Relaxed structures: amorphous Sb36As19P15Te30

A learned potential made each cell by melting and quenching, and DFT then relaxed it at 0 K.

A cell of the glass, with its volume free (19 As, 15 P, 36 Sb and 30 Te atoms), relaxed in r2SCAN+rVV10:
100
Lattice="14.549 0 0 0 14.549 0 0 0 14.549" pbc="T T T"
Te 9.633 13.949 0.048
Te 8.114 9.795 0.539
Sb 1.269 14.309 0.476
Sb 9.742 6.837 0.991
Te 14.516 11.554 1.098
As 10.967 4.412 1.39
As 3.186 5.132 1.405
Te 13.358 0.974 1.547
Sb 7.284 12.807 1.543
P 6.249 4.769 1.608
Sb 0.212 7.077 1.627
As 5.037 6.77 1.691
Te 4.421 11.619 1.859
Sb 0.289 3.4 2.077
Sb 12.885 9.247 2.069
P 4.599 3.559 2.496
P 9.179 3.476 2.607
Te 6.664 0.775 2.948
As 2.619 14.414 2.924
P 7.777 5.114 3.115
Te 11.235 12.665 3.098
Te 12.725 4.99 3.329
Sb 7.774 9.226 3.328
Sb 2.331 10.441 3.361
Te 10.285 7.876 3.609
Sb 8.602 11.935 4.01
As 1.196 12.791 4.143
Te 1.573 1.974 4.24
Te 1.569 6.676 4.161
Sb 4.438 6.991 4.286
As 4.576 4.335 4.705
P 6.888 4.009 4.825
Sb 10.319 3.13 4.879
Te 14.008 9.814 4.9
Sb 5.011 0.036 5.116
As 5.839 11.968 5.21
Sb 8.979 0.566 5.265
Sb 12.655 12.304 5.563
Sb 13.202 1.172 5.921
Sb 3.83 10.35 5.919
P 7.345 5.585 6.267
As 9.701 5.311 6.377
Sb 13.264 7.541 6.471
Sb 2.535 12.817 6.532
Te 13.688 3.974 6.622
Te 10.518 10.861 6.869
Te 6.902 0.906 7.15
Te 2.537 5.798 7.322
Te 7.506 9.291 7.393
Te 10.857 0.454 7.493
Sb 7.249 12.176 7.499
Sb 5.075 7.89 7.937
As 6.651 4.298 8.116
Sb 0.995 8.037 8.178
Te 0.323 12.069 8.171
Te 2.292 1.572 8.323
Sb 11.205 8.502 8.29
Sb 14.319 0.336 8.514
Sb 9.288 4.021 8.747
Sb 0.758 4.104 9.001
Te 4.991 12.591 9.21
P 6.582 6.148 9.574
Sb 11.701 12.286 9.681
As 3.736 9.192 9.874
As 8.881 6.471 9.961
Te 12.715 2.741 10.246
Te 0.052 6.852 10.51
As 12.129 9.746 10.508
Te 8.987 12.414 10.467
As 5.706 10.519 10.642
P 3.864 5.429 10.69
Te 9.112 1.632 11.033
P 5.892 4.722 11.136
As 2.422 13.476 11.204
Sb 4.248 0.877 11.405
Sb 11.956 5.106 11.567
P 3.849 7.508 11.557
Sb 9.704 9.936 11.719
Sb 0.337 0.714 11.8
P 5.938 7.837 12.091
P 2.295 2.377 12.33
Te 12.831 12.784 12.337
As 8.704 6.07 12.435
As 2.445 4.792 12.454
As 7.807 0.132 12.759
As 5.212 11.548 12.803
P 6.427 5.867 12.938
Sb 9.715 3.666 12.958
Sb 0.882 10.447 13.193
As 2.889 12.341 13.324
Sb 12.666 1.822 13.375
Te 13.765 4.421 13.729
P 4.062 4.159 14.016
Te 11.856 8.037 14
Sb 10.933 11.275 13.994
Te 6.94 2.183 14.163
Sb 4.687 0.427 14.309
Sb 5.23 9.347 14.331
P 2.82 2.249 14.477
Te 2.226 8.312 14.497

A cell of the glass, with its volume free (19 As, 15 P, 36 Sb and 30 Te atoms), relaxed in r2SCAN+rVV10:
100
Lattice="14.493 0 0 0 14.493 0 0 0 14.493" pbc="T T T"
As 10.171 7.575 0.062
Sb 0.839 10.126 0.081
Sb 13.028 13.596 0.142
Te 11.859 10.6 0.17
Te 4.634 13.422 0.179
Sb 11.592 3.663 0.337
As 5.866 6.124 0.421
Sb 2.968 6.312 0.431
Te 14.246 1.725 0.695
Te 14.328 6.937 0.708
As 2.142 13.788 1.07
As 7.293 10.442 1.447
Sb 5.779 3.645 1.536
Te 2.972 3.457 1.635
Sb 8.988 12.558 1.847
Sb 11.084 0.738 1.909
As 8.551 1.789 2.106
Sb 4.466 10.61 2.154
Sb 12.106 5.129 2.792
Te 1.849 11.716 2.76
P 7.34 14.381 2.756
Te 9.441 6.201 2.898
Sb 5.918 7.193 2.94
Sb 3.266 8.179 3.474
Sb 11.822 10.388 3.579
Te 0.077 8.803 3.782
Sb 7.833 9.252 3.897
As 11.678 2.699 4.003
Sb 13.448 12.806 3.999
P 9.347 2.639 4.139
Te 3.972 14.344 4.12
As 9.716 11.95 4.3
As 11.078 14.03 4.296
Te 5.921 11.196 4.612
Te 0.469 1.516 4.83
Sb 2.971 2.903 4.85
Te 5.836 5.178 4.875
P 5.839 1.232 5.044
P 7.442 14.208 4.957
Te 1.812 5.547 5.059
Sb 8.624 4.837 5.367
Sb 13.227 7.192 5.728
As 9.121 1.111 5.88
As 3.828 8.889 6.028
Te 11.294 9.248 6.099
Sb 1.421 10.127 6.228
Sb 13.229 3.811 6.469
Te 3.327 13.075 6.577
Te 7.342 7.955 6.73
Te 13.356 12.704 6.831
As 7.64 2.693 7.233
Sb 3.458 6.473 7.195
Sb 0.808 0.271 7.417
Sb 7.702 10.623 7.41
Sb 5.496 0.875 7.558
Te 11.033 5.406 7.615
Te 3.344 2.685 7.79
As 14.378 8.487 7.811
Te 12.988 1.891 8.486
P 1.442 7.041 8.73
Sb 0.299 4.642 8.944
Te 9.885 13.984 8.907
Te 2.299 11.052 9.025
Sb 9.569 2.391 9.103
As 9.773 7.856 9.13
As 9.832 10.391 9.166
Sb 5.753 10.413 9.709
Sb 14.003 11.035 9.707
Te 5.348 7.67 9.847
As 12.346 5.293 9.973
As 12.122 7.731 10.1
Sb 7.564 13.446 10.36
Te 3.726 0.076 10.646
Te 14.219 13.775 10.6
P 8.166 10.888 10.713
P 7.632 2.306 10.812
P 7.328 4.491 10.787
Sb 2.583 8.306 10.783
As 4.059 3.968 11.131
P 8.869 7.471 11.301
P 9.272 5.297 11.488
Te 11.266 1.925 11.954
Te 14.311 9.201 11.983
Sb 11.713 13.643 11.96
Sb 2.254 5.642 12.127
P 10.811 7.968 12.241
P 11.003 10.209 12.276
Sb 3.579 12.252 12.305
P 5.874 4.559 12.488
P 8.716 1.967 12.714
Sb 3.502 1.882 12.826
P 8.937 10.835 12.785
Te 0.56 3.349 12.894
Te 8.414 13.966 13.064
Sb 13.129 5.432 13.155
As 6.065 2.477 13.558
As 1.11 12.672 13.583
Sb 7.758 8.803 13.906
Te 3.555 9.148 13.943
Sb 9.076 5.177 14.127

A cell of the glass, with its volume free (19 As, 15 P, 36 Sb and 30 Te atoms), relaxed in r2SCAN+rVV10:
100
Lattice="14.5144 0 0 0 14.5144 0 0 0 14.5144" pbc="T T T"
P 11.195 12.705 0.297
As 10.843 10.384 0.394
Te 9.987 6.925 0.554
As 0.594 1.373 0.815
As 13.211 2.939 0.814
Te 4.028 14.253 0.907
Sb 6.64 1.933 1.268
Te 5.117 5.629 1.284
P 13.164 12.983 1.26
Sb 5.193 11.31 1.699
As 4.291 3.16 1.916
P 10.179 13.549 2.087
Sb 2.72 7.434 2.175
Te 6.827 8.884 2.286
Sb 1.725 12.996 2.392
Te 8.389 3.827 2.578
As 11.91 1.932 2.696
Te 1.392 4.987 2.664
As 11.42 10.32 2.794
Sb 13.034 6.724 2.904
P 12.189 14.139 2.91
Te 0.189 9.004 3.117
Sb 10.283 7.929 3.192
P 9.653 11.776 3.341
As 3.229 11.09 3.536
Sb 6.225 5.712 3.934
Te 1.925 0.951 4.031
Te 6.702 12.244 4.038
Sb 8.71 1.485 4.178
As 4.66 3.531 4.344
Sb 13.628 2.882 4.54
Sb 5.846 1.139 4.606
Te 14.36 12.183 4.869
Te 3.852 7.357 5.101
As 4.303 12.686 5.109
Te 11.269 4.504 5.268
P 10.61 12.375 5.262
Sb 2.166 5.044 5.44
Sb 0.626 9.517 5.948
As 10.452 10.209 6.195
Te 14.306 6.454 6.382
Sb 1.307 14.052 6.379
Te 8.436 6.602 6.451
Sb 8.557 13.414 6.518
Sb 9.136 3.041 6.565
Te 6.609 9.572 6.569
Sb 13.646 1.351 7.059
As 5.158 1.059 7.213
Sb 4.44 11.257 7.356
Te 5.143 4.864 7.636
Sb 12.725 9.765 7.587
Te 10.159 0.767 7.943
Te 1.392 2.823 7.899
Sb 10.927 6.752 7.868
Sb 12.946 12.536 8.243
Sb 8.892 11.086 8.28
As 6.403 2.692 8.615
Sb 6.747 7.525 8.605
Sb 5.885 13.439 8.704
P 10.548 4.386 8.764
Te 2.851 7.959 8.803
Sb 14.399 5.214 9.136
Sb 3.326 0.449 9.485
Sb 3.256 5.328 9.816
P 12.261 3.825 9.986
Te 9.442 8.104 10.025
P 8.791 4.472 10.078
Te 2.332 11.59 10.132
Te 10.875 12.154 10.122
As 4.751 2.494 10.492
Te 12.944 7.495 10.501
Sb 14.262 0.758 10.816
As 7.887 0.863 10.806
Sb 14.174 12.253 10.821
Te 5.998 10.195 11.001
P 9.36 2.641 11.209
Sb 1.889 9.001 11.314
Te 5.172 6.028 11.733
As 9.509 6 11.711
As 11.995 5.402 11.801
As 2.171 0.35 11.973
P 5.996 1.308 12.1
Te 0.422 3.791 12.065
Sb 9.518 14.032 12.626
Sb 4.357 8.594 12.742
Sb 8.283 10.355 12.685
P 12.694 0.317 12.793
Sb 3.774 12.836 12.878
P 8.893 3.325 13.203
As 6.58 3.191 13.41
P 11.959 2.266 13.462
Sb 2.371 2.481 13.569
Te 1.605 6.817 13.984
Te 13.264 9.89 14.038
Sb 7.421 7.951 14.238
Te 7.516 12.67 14.153
P 14.228 14.086 14.153
Te 2.387 10.876 14.318
As 9.882 1.573 14.411
Sb 13.251 7.076 14.435

A cell of the glass, with its volume free (19 As, 15 P, 36 Sb and 30 Te atoms), relaxed in r2SCAN+rVV10:
100
Lattice="14.4843 0 0 0 14.4843 0 0 0 14.4843" pbc="T T T"
Sb 11.952 9.269 0.016
As 11.418 2.036 0.31
Te 1.703 8.054 0.386
Sb 2.442 13.676 0.383
Sb 9.175 0.428 0.624
Sb 13.529 0.441 0.719
As 2.721 5.72 0.914
Te 5.646 8.463 0.948
As 13.453 6.234 1.042
Te 11.03 12.821 1.111
As 4.388 0.898 1.263
As 11.131 5.257 1.259
Te 9.575 8.785 1.602
As 7.278 12.348 1.567
Te 14.041 11.292 1.753
Te 6.442 4.739 1.926
Sb 4.99 11.017 2.012
Sb 0.657 4.416 2.098
P 11.511 3.193 2.339
Sb 4.474 6.614 2.782
Sb 6.252 14.436 2.992
Sb 8.951 11.029 3.243
Sb 2.64 1.307 3.327
P 9.522 2.745 3.252
As 2.216 10.41 3.268
Sb 14.35 9.026 3.643
As 0.994 12.574 3.595
P 10.076 0.681 3.971
Te 12.23 6.504 3.96
Te 3.85 3.617 4.413
As 7.193 9.239 4.387
Sb 9.512 6.183 4.478
As 11.695 9.77 4.719
P 12.052 12.089 4.679
P 3.723 9.507 4.838
P 12.126 0.894 4.855
Sb 4.125 13.793 4.866
P 5.539 10.788 5.077
Sb 6.436 2.717 5.195
P 9.778 3.735 5.196
Te 1.307 6.611 5.44
Sb 12.353 3.432 5.462
P 14.102 12.365 5.54
P 9.252 0.645 6.067
Te 0.701 1.567 6.132
P 0.045 10.265 6.092
Sb 5.474 6.905 6.198
As 8.749 12.797 6.328
Sb 8.693 9.522 6.643
P 11.1 12.481 6.634
As 5.652 0.608 6.666
P 11.337 0.246 6.814
Sb 13.189 6.837 6.881
P 3.207 9.463 6.98
As 12.566 9.453 6.995
Te 9.778 6.925 7.219
Sb 2.449 3.308 7.443
Te 6.535 4.563 7.414
As 5.212 10.619 7.47
Sb 2.987 6.987 7.809
P 1.393 10.307 7.864
As 6.548 8.634 8.033
Te 11.703 3.682 8.24
As 3.939 1.238 8.29
Sb 1.677 12.858 8.29
Sb 13.601 1.614 8.925
Sb 9.125 13.067 9.097
Te 13.504 12.812 9.207
Te 7.959 2.083 9.285
Te 14.396 7.147 9.539
Te 9.877 10.357 9.712
Sb 5.305 2.886 9.902
Te 1.295 3.097 10.088
Sb 13.371 9.934 10.088
Sb 6.348 12.688 10.082
Te 7.796 6.201 10.336
Te 3.859 8.907 10.296
Sb 7.167 9.939 10.739
As 9.036 3.914 10.943
Sb 2.845 12.225 10.869
Te 12.043 1.513 11.345
Te 3.716 5.296 11.869
Sb 1.771 7.804 11.941
Sb 1.759 0.161 12.145
Te 4.75 1.104 12.15
Te 0.725 10.613 12.159
Te 8.932 0.054 12.335
Sb 5.889 7.109 12.296
Te 11.54 7.351 12.447
Sb 13.385 13.781 12.504
As 6.734 13.128 12.756
Sb 13.654 5.372 12.973
Sb 10.878 11.585 12.99
Te 7.803 3.391 13.246
As 11.268 4.203 13.438
Te 7.924 10.749 13.391
Sb 4.243 3.243 13.938
Te 3.869 11.449 13.962
Te 0.83 2.703 14.239
Sb 7.827 6.031 14.268

A cell of the glass, with its volume free (19 As, 15 P, 36 Sb and 30 Te atoms), relaxed in r2SCAN+rVV10:
100
Lattice="14.4685 0 0 0 14.4685 0 0 0 14.4685" pbc="T T T"
As 6.619 12.912 0.121
Sb 1.828 10.944 0.208
Sb 10.203 7.72 0.704
P 9.418 11.262 0.695
Te 6.2 1.884 0.823
Sb 0.662 6.64 1.004
Sb 3.669 0.609 1.211
As 0.045 13.977 1.432
P 8.512 13.065 1.635
Sb 10.898 0.956 1.734
Sb 14.32 9.339 1.733
As 13.501 1.746 1.819
P 8.854 9.548 1.937
Sb 12.786 5.119 1.955
Te 12.478 12.366 2.149
Sb 6.12 10.142 2.409
As 2.515 2.686 2.514
Te 9.643 3.377 2.548
Sb 4.761 4.245 2.526
Te 7.661 6.218 2.814
As 11.74 7.429 2.88
Te 3.548 6.841 3.236
Te 3.303 10.638 3.352
As 10.002 10.443 3.826
Sb 7.777 12.079 3.943
Te 5.33 0.009 4.083
Sb 2.793 13.221 4.304
Sb 5.99 7.95 4.355
Sb 13.654 1.186 4.476
Sb 9.908 6.43 4.574
Sb 3.947 2.473 4.825
Te 10.9 0.394 4.94
Te 13.362 3.924 4.984
Te 14.291 11.152 5.071
As 8.866 8.798 5.322
Sb 10.185 3.148 5.423
Sb 1.892 4.987 5.368
Te 0.484 7.511 5.455
Te 7.372 2.775 5.891
Sb 11.805 11.786 6.223
Sb 12.532 6.834 6.844
As 4.086 5.709 6.859
As 3.974 8.162 6.966
As 6.608 11.162 7.046
Te 3.271 12.63 7.046
As 6.594 13.652 7.397
Sb 1.944 1.726 7.501
As 11.804 9.421 7.519
P 9.53 8.836 7.553
Sb 0.811 11.416 7.743
As 1.035 4.254 7.863
Sb 13.381 13.631 8.001
P 8.748 10.818 8.089
Sb 6.821 3.84 8.429
As 5.945 8.109 8.436
Te 11.451 1.962 8.537
Sb 1.672 7.904 8.484
Sb 8.993 13.828 8.627
P 2.786 5.529 8.809
Te 4.308 2.013 8.959
Te 9.191 5.398 9.03
P 5.639 10.353 9.113
Te 13.126 6.61 9.594
Sb 5.115 13.728 9.741
As 8.017 1.687 9.836
As 12.649 9.849 9.894
Te 0.751 0.769 9.989
P 7.708 10.368 10.002
Sb 13.69 3.193 10.196
Te 12.033 12.465 10.192
P 7.68 12.519 10.474
P 2.816 9.126 10.624
Te 5.335 6.712 10.666
Sb 10.032 3.229 10.759
As 2.165 11.411 10.879
Te 10.508 9.246 11.229
As 6.449 0.868 11.568
Te 1.513 4.835 11.574
Sb 8.007 6.791 11.818
P 9.025 12.726 12.161
P 1.563 8.605 12.347
Sb 4.972 9.366 12.331
P 0.542 10.557 12.412
Te 4.124 12.286 12.571
Sb 14.057 6.764 12.701
Sb 5.409 3.245 12.854
Te 2.799 1.411 13.068
Sb 13.307 2.412 13.102
Te 10.806 1.13 13.199
Te 8.127 4.296 13.158
P 7.907 14.377 13.183
Te 14.284 13.677 13.298
As 7.893 11.043 13.373
Te 11.785 4.904 13.599
Sb 11.745 12.115 13.859
P 3.005 8.7 14.015
Sb 12.448 9.231 13.973
Sb 1.835 3.869 14.216
Te 4.212 5.537 14.217
Te 6.733 7.904 14.238

A cell of the glass, with its volume free (19 As, 15 P, 36 Sb and 30 Te atoms), relaxed in r2SCAN+rVV10:
100
Lattice="14.4787 0 0 0 14.4787 0 0 0 14.4787" pbc="T T T"
Te 0.331 1.722 0.316
Te 10.962 8.57 0.438
Sb 9.714 11.582 0.506
Sb 5.208 11.355 0.585
Te 9.287 0.091 0.743
P 3.668 0.378 0.796
Te 8.951 4.515 1.143
As 7.097 1.421 1.263
Sb 13.069 14.17 1.347
Sb 0.725 5.64 1.373
Te 0.854 12.366 1.525
Sb 4.96 7.074 1.65
Sb 8.356 7.857 1.591
P 5.608 14.018 1.573
Sb 3.403 4.67 1.919
Te 7.333 10.547 2.365
P 2.216 14.358 2.42
As 12.401 5.236 2.834
As 3.026 8.548 2.827
Te 11.187 11.51 2.951
As 14.361 3.72 3.12
As 4.405 1.966 3.465
P 1.229 7.128 3.458
As 7.883 1.778 3.563
Sb 10.336 3.622 3.572
Te 13.876 8.838 3.7
P 5.434 14.302 3.746
Sb 9.206 13.383 3.821
P 3.503 13.227 3.916
As 6.229 3.519 4.011
Te 9.925 7.931 4.105
Sb 1.355 10.877 4.352
As 13.681 14.395 4.42
Sb 4.617 8.608 5.026
Sb 8.668 5.616 5.091
Sb 11.199 0.545 5.195
Sb 0.882 5.085 5.249
P 3.044 2.035 5.349
Sb 12.625 6.111 5.354
Te 4.086 5.856 5.65
P 2.688 14.306 5.671
As 14.442 12.61 5.993
Sb 0.005 1.92 6.17
P 12.415 11.496 6.412
Te 8.535 12.449 6.511
Sb 6.352 3.502 6.718
Te 12.153 3.532 6.701
Te 2.637 9.765 6.724
Te 8.328 1.577 6.807
Sb 6.028 11.185 6.807
As 4.552 14.182 7.137
P 4.232 2.037 7.212
Sb 9.882 9.758 7.181
Te 7.154 8.639 7.558
Sb 11.389 13.518 7.705
Te 9.57 5.663 7.787
As 13.616 10.201 8.001
Te 12.098 8.062 8.233
Te 0.836 6.833 8.346
Sb 3.678 6.698 8.394
Te 13.904 0.274 8.451
Te 1.507 2.886 9.115
Sb 3.229 13.138 9.342
Sb 9.664 2.521 9.374
Sb 13.779 4.578 9.608
Te 9.889 11.027 9.744
Sb 5.864 11.96 9.684
P 8.894 0.039 9.817
Sb 3.915 4.2 9.818
P 6.738 0.097 10.01
As 7.127 3.07 10.202
Sb 12.782 11.482 10.187
Sb 7.805 5.853 10.443
Te 4.681 9.223 10.591
As 7.227 8.616 10.754
Te 12.687 1.983 11.229
Sb 3.461 0.699 11.449
As 10.405 5.866 11.44
Sb 0.954 8.026 11.478
Te 1.203 11.315 11.484
As 12.886 9.181 11.626
P 9.192 0.037 12.009
P 9.484 2.265 12.074
Sb 10.26 8.48 12.134
Te 0.252 5.296 12.213
Sb 3.42 5.586 12.35
P 7.413 2.861 12.42
As 6.868 14.407 12.403
Sb 0.835 0.02 12.52
Te 6.911 11.736 12.852
Te 6.544 5.585 13.068
As 7.171 8.204 13.242
Te 12.011 12.924 13.405
As 11.382 2.424 13.47
As 3.173 13.381 13.481
Sb 4.542 8.722 13.71
Sb 13.935 10.627 13.68
Sb 11.194 5.061 13.89
Te 3.655 3.247 13.969
Te 1.41 8.406 14.353
